Relaxed point defects in LaCeN2 (R-3m)

Each is one defect in a periodic cell, named by the atoms that it adds and removes. Nearby atoms may have rearranged, and its site needn't be the most stable one. Unless it was free, the lattice is the bulk crystal's, which may come from another functional.

O in place of one N atom (Ce28La28N55O), relaxed in r2SCAN:
112
Lattice="1.8293 9.5052 0 -9.1464 -3.1684 0 -7.3171 21.1227 24.0154" pbc="T T T"
N -7.33 -0.023 -0.001
N -3.632 0 -0.001
O 0 0 0
N -1.816 3.146 0.001
N -5.501 3.191 -0.001
N -3.685 6.337 0.001
N 0.013 6.36 0.001
La -9.147 -1.04 1.541
La -7.317 2.113 1.521
La -3.658 2.112 1.521
La -5.473 5.273 1.541
La -1.829 5.281 1.521
La -3.659 8.449 1.521
La -0.014 8.44 1.541
N -9.15 1.02 3.162
N -7.318 4.231 3.181
N -3.688 4.246 3.162
N -5.492 7.389 3.181
N -1.796 7.408 3.162
N -3.659 10.561 3.203
N 0.006 10.559 3.181
Ce -9.146 3.167 4.53
Ce -5.49 3.167 4.531
Ce -7.317 6.337 4.533
Ce -3.658 6.338 4.53
Ce -5.485 9.504 4.531
Ce -1.83 9.508 4.531
Ce -0.002 12.674 4.53
N -9.146 5.276 5.997
N -5.484 5.283 5.997
N -1.829 5.281 5.99
N -3.657 8.448 5.995
N -7.322 8.451 5.997
N -5.489 11.617 5.995
N -1.829 11.619 5.995
Ce -10.975 4.225 7.472
Ce -9.146 7.393 7.474
Ce -5.487 7.393 7.474
Ce -7.317 10.561 7.472
Ce -3.659 10.561 7.475
Ce -5.488 13.729 7.474
Ce -1.83 13.73 7.472
N -10.976 6.337 8.801
N -7.317 6.337 8.801
N -9.146 9.505 8.801
N -5.488 9.506 8.801
N -7.317 12.674 8.801
N -3.658 12.673 8.801
N -1.83 15.842 8.801
La -10.976 8.449 10.486
La -7.317 8.449 10.486
La -9.146 11.617 10.485
La -5.488 11.617 10.486
La -7.317 14.786 10.486
La -3.659 14.786 10.486
La -1.829 17.954 10.486
N -10.976 10.561 12.008
N -7.317 10.561 12.008
N -3.659 10.561 12.008
N -9.146 13.73 12.008
N -5.488 13.73 12.008
N -7.317 16.898 12.008
N -3.659 16.898 12.008
La -12.805 9.505 13.53
La -10.976 12.674 13.53
La -7.317 12.674 13.53
La -9.146 15.842 13.53
La -5.488 15.842 13.53
La -7.317 19.01 13.53
La -3.659 19.01 13.53
N -12.804 11.617 15.215
N -10.976 14.786 15.215
N -7.317 14.785 15.215
N -9.146 17.954 15.215
N -5.488 17.955 15.215
N -7.317 21.123 15.215
N -3.658 21.123 15.215
Ce -12.804 13.729 16.543
Ce -9.146 13.73 16.542
Ce -10.976 16.898 16.541
Ce -7.317 16.899 16.543
Ce -9.147 20.067 16.542
Ce -5.488 20.066 16.542
Ce -3.659 23.235 16.543
N -12.805 15.84 18.021
N -9.145 15.843 18.021
N -10.977 19.011 18.021
N -7.313 19.008 18.019
N -12.805 22.179 18.025
N -9.151 22.176 18.019
N -5.488 22.184 18.019
Ce -14.632 14.786 19.485
Ce -12.805 17.952 19.484
Ce -9.149 17.955 19.484
Ce -10.977 21.121 19.485
Ce -7.317 21.123 19.482
Ce -9.144 24.293 19.484
Ce -5.489 24.293 19.485
N -14.64 16.9 20.835
N -10.976 16.898 20.813
N -9.142 20.071 20.835
N -7.316 23.229 20.835
N -12.838 20.052 20.853
N -10.946 23.213 20.853
N -5.484 26.44 20.853
La -14.62 19.019 22.475
La -10.975 19.01 22.494
La -12.805 22.179 22.494
La -9.161 22.187 22.475
La -10.976 25.348 22.494
La -7.317 25.347 22.494
La -5.487 28.499 22.475
